Relaxed surfaces of SiZrSe (P4/nmm)

Miller indices refer to the conventional cell with roughly a = 3.6 Å, c = 8.4 Å. A slab's termination, or an adsorbate's site, needn't be the most stable one. Unless it was free, the lattice is the bulk crystal's, which may come from another functional.

A (001) slab (4 Se, 4 Si and 4 Zr atoms), relaxed in r2SCAN:
12
Lattice="3.6038 0 0 0 3.6038 0 0 0 30.1045" pbc="T T F"
Se 2.703 2.703 7.44
Zr 0.901 0.901 8.572
Si 2.703 0.901 10.722
Si 0.901 2.703 10.722
Zr 2.703 2.703 12.885
Se 0.901 0.901 13.93
Se 2.703 2.703 16.175
Zr 0.901 0.901 17.219
Si 2.703 0.901 19.382
Si 0.901 2.703 19.382
Zr 2.703 2.703 21.532
Se 0.901 0.901 22.664
